Relaxed point defects in LiTaO2 (P63/mmc)

Each is one defect in a periodic cell, named by the atoms that it adds and removes. Nearby atoms may have rearranged, and its site needn't be the most stable one. Unless it was free, the lattice is the bulk crystal's, which may come from another functional.

One interstitial H atom (HLi24O48Ta24, charge +1), loosely relaxed in r2SCAN+rVV10:
97
Lattice="8.6526 4.9956 0 0 9.9911 0 0 0 10.4217" pbc="T T T"
Li 1.424 2.506 0.029
Li 4.328 2.508 0.026
Li 2.895 4.997 0.026
Li 5.76 4.99 0.019
Li 1.442 7.503 0.018
Li 4.326 7.495 0.017
Li 7.198 7.504 0.028
Li 0.003 9.979 0.027
Li 2.88 9.984 0.027
Li 5.773 9.989 0.02
Li 8.639 9.997 0.028
Li 7.209 12.489 0.017
O 0 1.666 1.262
O 2.885 1.665 1.265
O 1.441 4.164 1.263
O 4.328 4.165 1.262
O 7.211 4.163 1.262
O 0.001 6.661 1.263
O 2.885 6.662 1.26
O 5.769 6.66 1.263
O 1.443 9.157 1.262
O 4.326 9.159 1.264
O 7.209 9.16 1.265
O 5.768 11.657 1.263
Ta 2.887 3.335 2.603
Ta 5.766 3.333 2.603
Ta 1.447 5.833 2.603
Ta 4.323 5.829 2.603
Ta 7.209 5.826 2.603
Ta 0 8.329 2.603
Ta 2.88 8.323 2.603
Ta 5.766 8.325 2.604
Ta 8.649 8.327 2.604
Ta 1.438 10.82 2.603
Ta 4.326 10.825 2.604
Ta 7.208 10.826 2.604
O 0 1.665 3.945
O 2.883 1.666 3.944
O 1.442 4.164 3.943
O 4.328 4.165 3.944
O 7.21 4.163 3.944
O 0.001 6.661 3.943
O 2.885 6.661 3.946
O 5.768 6.66 3.944
O 1.443 9.157 3.944
O 4.326 9.158 3.944
O 7.209 9.16 3.944
O 5.768 11.657 3.945
Li 1.446 2.488 5.175
Li 4.335 2.508 5.18
Li 2.895 4.997 5.18
Li 5.762 4.992 5.188
Li 1.441 7.502 5.187
Li 4.328 7.494 5.19
Li 7.205 7.505 5.181
Li 0.005 9.98 5.18
Li 2.882 9.979 5.18
Li 5.774 9.988 5.188
Li 8.641 9.986 5.182
Li 7.212 12.488 5.19
O 2.895 3.336 6.485
O 5.765 3.327 6.482
O 1.441 5.84 6.487
O 4.321 5.828 6.479
O 7.202 5.826 6.487
O 2.884 8.332 6.483
O 5.774 8.325 6.485
O 8.643 8.332 6.482
O 1.442 10.815 6.481
O 4.336 10.82 6.484
O 7.214 10.821 6.482
O 8.651 13.327 6.482
H 1.444 2.491 7.813
Ta 1.444 4.244 7.814
Ta 4.334 4.171 7.814
Ta 8.588 6.619 7.813
Ta 2.892 6.676 7.814
Ta 5.75 6.651 7.814
Ta 4.339 9.148 7.814
Ta 1.443 9.159 7.814
Ta 7.215 9.161 7.815
Ta 2.955 11.612 7.814
Ta 5.789 11.65 7.814
Ta 8.647 11.673 7.814
Ta 7.199 14.146 7.814
O 2.895 3.337 9.142
O 5.765 3.328 9.146
O 1.442 5.84 9.141
O 4.321 5.828 9.148
O 7.203 5.826 9.141
O -0.001 8.332 9.146
O 2.884 8.332 9.145
O 5.774 8.325 9.145
O 8.645 8.33 9.147
O 1.442 10.814 9.146
O 4.336 10.82 9.145
O 7.215 10.821 9.148

One interstitial H atom (HLi24O48Ta24, charge -1), relaxed in r2SCAN+rVV10:
97
Lattice="8.6526 4.9956 0 0 9.9911 0 0 0 10.4217" pbc="T T T"
Li 1.447 2.545 0.001
Li 7.155 12.457 0.007
O 0.004 1.66 1.284
O 2.881 1.663 1.287
O 1.442 4.168 1.271
O 4.326 4.165 1.268
O 0.001 6.666 1.287
O 2.88 6.669 1.284
O 5.771 6.661 1.271
O 4.319 9.16 1.285
O 7.21 9.159 1.268
O 5.763 11.654 1.272
O 7.215 14.155 1.286
O 1.446 9.161 1.38
Ta 1.441 0.838 2.639
Ta 2.883 3.335 2.61
Ta 5.764 3.332 2.61
Ta 1.44 5.832 2.615
Ta 4.326 5.83 2.609
Ta 7.21 5.829 2.616
Ta 2.885 8.326 2.64
Ta 5.768 8.327 2.61
Ta 8.651 8.33 2.609
Ta 4.322 10.824 2.616
Ta 7.207 10.823 2.61
Ta 8.648 13.322 2.638
O 1.442 4.168 3.944
O 4.327 4.165 3.944
O 5.772 6.66 3.945
O 7.212 9.159 3.944
O 5.766 11.656 3.944
O 2.887 1.675 3.958
O 7.203 4.162 3.958
O 2.89 6.655 3.956
O 8.65 6.67 3.957
O 1.441 9.16 3.983
O 4.336 9.158 3.957
O 8.647 11.652 3.957
Li 1.439 2.504 5.225
Li 4.324 2.498 5.214
Li 0.001 4.998 5.216
Li 2.881 5.003 5.216
Li 5.773 4.997 5.218
Li 4.33 7.49 5.224
Li 7.213 7.487 5.218
Li 5.765 9.991 5.214
Li 7.207 12.49 5.226
Li 1.444 7.518 5.263
Li 0.019 9.981 5.264
Li 2.863 9.978 5.262
O 0.002 3.334 6.449
O 2.879 3.343 6.443
O 5.764 3.328 6.448
O 4.332 5.829 6.447
O 5.775 8.316 6.444
O 7.201 10.821 6.444
O 1.441 5.836 6.464
O 7.215 5.825 6.472
O 0.019 8.341 6.511
O 2.878 8.325 6.486
O 1.436 10.813 6.498
O 4.321 10.821 6.455
Ta 0.004 1.68 7.813
Ta 2.887 1.687 7.799
Ta 1.441 4.178 7.796
Ta 4.325 4.166 7.787
Ta 2.897 6.656 7.807
Ta 5.778 6.654 7.799
Ta 4.343 9.15 7.799
Ta 7.209 9.155 7.787
Ta 5.754 11.648 7.791
Ta 8.632 11.646 7.807
Ta 7.196 14.139 7.814
Ta 1.457 9.162 7.95
O 1.467 1.107 9.147
O 5.723 3.326 9.134
O 2.896 3.365 9.134
O 4.339 5.81 9.139
O 3.1 8.219 9.145
O 5.793 8.322 9.136
O 8.639 8.355 9.137
O 4.33 10.828 9.149
O 7.181 10.787 9.132
O 1.438 5.821 9.156
O 7.199 5.833 9.16
O 8.377 13.149 9.155
H 1.368 9.153 9.719
Li 4.306 2.49 10.396
Li 2.888 5.007 10.399
Li 5.769 4.985 10.4
Li 8.646 5 10.4
Li 1.435 7.506 10.389
Li 4.359 7.478 10.42
Li 7.218 7.498 10.4
Li 2.837 9.965 10.393
Li 5.75 9.981 10.396
Li 8.643 10.004 10.398

One interstitial H atom (HLi24O48Ta24, atomic moments summing to 0.9 μB), loosely relaxed in r2SCAN+rVV10:
97
Lattice="8.6526 4.9956 0 0 9.9911 0 0 0 10.4217" pbc="T T T"
Li 1.441 2.499 0
Li 4.328 2.508 0.008
Li 2.892 4.992 0.007
Li 5.759 4.993 0.002
Li 1.44 7.501 0.001
Li 4.322 7.495 0
Li 7.2 7.505 0.01
Li 0.008 9.985 0.006
Li 2.878 9.985 0.009
Li 5.773 9.989 0.008
Li 8.637 9.995 0.009
Li 7.206 12.492 -0.001
O 2.884 1.666 1.27
O 1.441 4.165 1.266
O 4.327 4.165 1.267
O 7.21 4.164 1.265
O -0.001 6.662 1.265
O 2.883 6.661 1.264
O 5.767 6.661 1.265
O 8.651 6.662 1.266
O 1.441 9.157 1.267
O 4.325 9.156 1.269
O 7.208 9.16 1.268
O 5.77 11.658 1.269
Ta 1.44 0.834 2.603
Ta 2.882 3.332 2.603
Ta 5.766 3.332 2.603
Ta 1.441 5.83 2.603
Ta 4.323 5.829 2.603
Ta 7.208 5.829 2.603
Ta 2.882 8.327 2.603
Ta 5.765 8.326 2.604
Ta 8.651 8.327 2.603
Ta 4.325 10.824 2.604
Ta 7.209 10.827 2.604
Ta 8.65 13.324 2.603
O 2.884 1.666 3.938
O 1.441 4.165 3.94
O 4.327 4.165 3.94
O 7.21 4.164 3.942
O 0 6.662 3.942
O 2.883 6.661 3.942
O 5.767 6.661 3.942
O 8.651 6.662 3.94
O 1.441 9.157 3.94
O 4.325 9.156 3.938
O 7.208 9.16 3.939
O 5.77 11.659 3.938
Li 1.45 2.492 5.206
Li 4.332 2.508 5.199
Li 2.892 4.992 5.199
Li 5.761 4.993 5.205
Li 1.44 7.5 5.205
Li 4.323 7.494 5.207
Li 7.203 7.505 5.197
Li 0.009 9.986 5.2
Li 2.88 9.982 5.199
Li 5.774 9.988 5.2
Li 8.639 9.99 5.198
Li 7.208 12.491 5.207
O 4.362 10.802 6.424
O 2.892 3.349 6.458
O 5.771 3.332 6.473
O 1.43 5.838 6.477
O 4.317 5.83 6.473
O 7.196 5.834 6.476
O 2.883 8.324 6.474
O 5.772 8.321 6.471
O 8.623 8.344 6.459
O 1.434 10.811 6.459
O 7.215 10.823 6.472
O 8.649 13.329 6.475
H 1.476 2.49 7.814
Ta 1.437 4.218 7.814
Ta 4.33 4.156 7.814
Ta 7.207 4.163 7.814
Ta 8.601 6.637 7.814
Ta 2.884 6.667 7.814
Ta 5.751 6.657 7.814
Ta 1.453 9.164 7.814
Ta 4.348 9.152 7.814
Ta 7.211 9.158 7.815
Ta 3.008 11.59 7.814
Ta 5.783 11.641 7.814
Ta 8.645 11.674 7.814
O 2.892 3.348 9.17
O 5.771 3.332 9.155
O 1.43 5.838 9.151
O 4.317 5.829 9.155
O 7.196 5.834 9.153
O 2.884 8.324 9.154
O 5.771 8.321 9.158
O 8.624 8.343 9.171
O 1.435 10.81 9.169
O 4.361 10.802 9.205
O 7.215 10.823 9.157
O 8.65 13.329 9.153
